Relaxed surfaces of HfCuGeAs (P4/nmm)

Miller indices refer to the conventional cell with roughly a = 3.7 Å, c = 9.5 Å. A slab's termination, or an adsorbate's site, needn't be the most stable one. Unless it was free, the lattice is the bulk crystal's, which may come from another functional.

A (001) slab (2 As, 2 Cu, 2 Ge and 2 Hf atoms), relaxed in r2SCAN with the first 4 atoms held:
8
Lattice="3.6876 0 0 0 3.6876 0 0 0 22.9162" pbc="T T F"
Cu 2.766 0.922 6.403
Cu 0.922 2.766 6.403
As 0.922 0.922 7.987
Hf 2.766 2.766 8.902
Ge 2.766 0.922 11.076
Ge 0.922 2.766 11.076
Hf 0.922 0.922 13.305
As 2.766 2.766 14.148

A (001) slab with H added as an adsorbate (4 As, 4 Cu, 4 Ge, 1 H and 4 Hf atoms), relaxed in r2SCAN with the first 8 atoms held:
17
Lattice="3.6876 3.6876 0 -3.6876 3.6876 0 0 0 22.9162" pbc="T T F"
As -0.922 2.766 6.288
As 2.766 2.766 6.288
Hf 0.922 0.922 7.127
Hf 0.922 4.61 7.127
Ge -0.922 0.922 9.357
Ge -2.766 2.766 9.357
Ge 0.922 2.766 9.357
Ge -0.922 4.61 9.357
Hf -0.922 2.766 11.492
Hf 2.766 2.766 11.559
As 0.922 0.922 12.458
As 0.922 4.61 12.458
Cu -0.922 0.943 14.098
Cu -2.744 2.766 14.098
Cu 0.901 2.766 14.098
Cu -0.922 4.588 14.098
H -0.922 2.766 14.562

A (001) slab with H added as an adsorbate (4 As, 4 Cu, 4 Ge, 1 H and 4 Hf atoms), relaxed in r2SCAN with the first 8 atoms held:
17
Lattice="3.6876 3.6876 0 -3.6876 3.6876 0 0 0 22.9162" pbc="T T F"
Cu -0.922 0.922 6.403
Cu -2.766 2.766 6.403
Cu 0.922 2.766 6.403
Cu -0.922 4.61 6.403
As 0.922 0.922 7.987
As 0.922 4.61 7.987
Hf -0.922 2.766 8.902
Hf 2.766 2.766 8.902
Ge 0.927 2.766 11.076
Ge -0.922 4.615 11.076
Ge 2.766 4.605 11.079
Ge 0.917 6.454 11.079
Hf 0.925 0.925 13.282
Hf 0.92 4.608 13.282
As -0.924 2.764 14.184
As 2.769 2.769 14.217
H 2.769 2.769 15.727

A (001) slab (4 As, 4 Cu, 4 Ge and 4 Hf atoms), relaxed in r2SCAN with the first 8 atoms held:
16
Lattice="3.6876 3.6876 0 -3.6876 3.6876 0 0 0 22.9162" pbc="T T F"
As -0.922 2.766 6.288
As 2.766 2.766 6.288
Hf 0.922 0.922 7.127
Hf 0.922 4.61 7.127
Ge -0.922 0.922 9.357
Ge -2.766 2.766 9.357
Ge 0.922 2.766 9.357
Ge -0.922 4.61 9.357
Hf -0.922 2.766 11.527
Hf 2.766 2.766 11.527
As 0.922 0.922 12.423
As 0.922 4.61 12.423
Cu -0.922 0.922 14.02
Cu -2.765 2.766 14.02
Cu 0.922 2.766 14.02
Cu -0.922 4.609 14.02
